Relaxed structures: Ag(111) on Ta-ended TaN(10−11) (tungsten carbide structure)

The metal film is strained to fit the substrate, and the learned potential PET-MAD placed it. DFT then relaxed the substrate's upper half and the film's two nearest planes, with the rest of the film rigid.

The substrate's slab alone (25 N and 25 Ta atoms), relaxed in r2SCAN+rVV10:
50
Lattice="2.0189 -5.4745 0 9.2614 2.7372 0 0 0 28.5813" pbc="T T F"
N 4.024 -3.107 5.5
N 8.132 -3.107 5.5
N 0.96 -0.37 5.5
N 5.068 -0.37 5.5
N 9.177 -0.37 5.5
Ta 2.152 -3.96 5.764
Ta 6.26 -3.96 5.764
Ta 3.196 -1.223 5.764
Ta 7.305 -1.223 5.764
Ta 8.35 1.514 5.764
N 2.121 -2.38 7.324
N 6.229 -2.38 7.324
N 10.338 -2.38 7.324
N 3.166 0.358 7.324
N 7.274 0.358 7.324
Ta 4.169 -3.16 7.636
Ta 8.277 -3.16 7.636
Ta 1.105 -0.423 7.636
Ta 5.213 -0.423 7.636
Ta 9.322 -0.423 7.636
N 3.169 -4.346 9.235
N 4.214 -1.608 9.235
N 8.322 -1.608 9.235
N 5.259 1.129 9.235
N 9.367 1.129 9.235
Ta 2.16 -2.392 9.552
Ta 6.268 -2.392 9.552
Ta 10.376 -2.392 9.552
Ta 3.204 0.345 9.552
Ta 7.313 0.345 9.552
N 5.274 -3.58 11.167
N 2.211 -0.843 11.167
N 6.319 -0.843 11.167
N 10.427 -0.843 11.167
N 7.364 1.894 11.167
Ta 3.21 -4.36 11.458
Ta 4.254 -1.623 11.458
Ta 8.363 -1.623 11.458
Ta 5.299 1.114 11.458
Ta 9.407 1.114 11.458
N 3.295 -2.825 12.994
N 7.404 -2.825 12.994
N 0.232 -0.087 12.994
N 4.34 -0.087 12.994
N 8.448 -0.087 12.994
Ta 5.294 -3.588 13.332
Ta 2.231 -0.85 13.332
Ta 6.339 -0.85 13.332
Ta 10.447 -0.85 13.332
Ta 7.384 1.887 13.332

The strained film alone (32 Ag atoms), relaxed in r2SCAN+rVV10:
32
Lattice="2.0189 -5.4745 0 9.2614 2.7372 0 0 0 28.5813" pbc="T T F"
Ag 4.896 -3.671 15.547
Ag 2.076 -2.986 15.547
Ag 9.527 -2.302 15.547
Ag 6.707 -1.618 15.547
Ag 3.886 -0.933 15.547
Ag 1.066 -0.249 15.547
Ag 8.517 0.435 15.547
Ag 5.697 1.119 15.547
Ag 3.292 -4.076 17.914
Ag 7.922 -2.707 17.914
Ag 5.102 -2.023 17.914
Ag 2.282 -1.339 17.914
Ag 9.733 -0.654 17.914
Ag 6.913 0.03 17.914
Ag 4.093 0.714 17.914
Ag 8.723 2.083 17.914
Ag 1.672 -4.459 20.274
Ag 6.303 -3.09 20.274
Ag 3.483 -2.406 20.274
Ag 0.663 -1.722 20.274
Ag 8.114 -1.037 20.274
Ag 5.294 -0.353 20.274
Ag 2.474 0.331 20.274
Ag 7.104 1.7 20.274
Ag 4.76 -3.546 22.627
Ag 1.94 -2.862 22.627
Ag 9.39 -2.178 22.627
Ag 6.57 -1.494 22.627
Ag 3.75 -0.809 22.627
Ag 0.93 -0.125 22.627
Ag 8.381 0.559 22.627
Ag 5.561 1.244 22.627
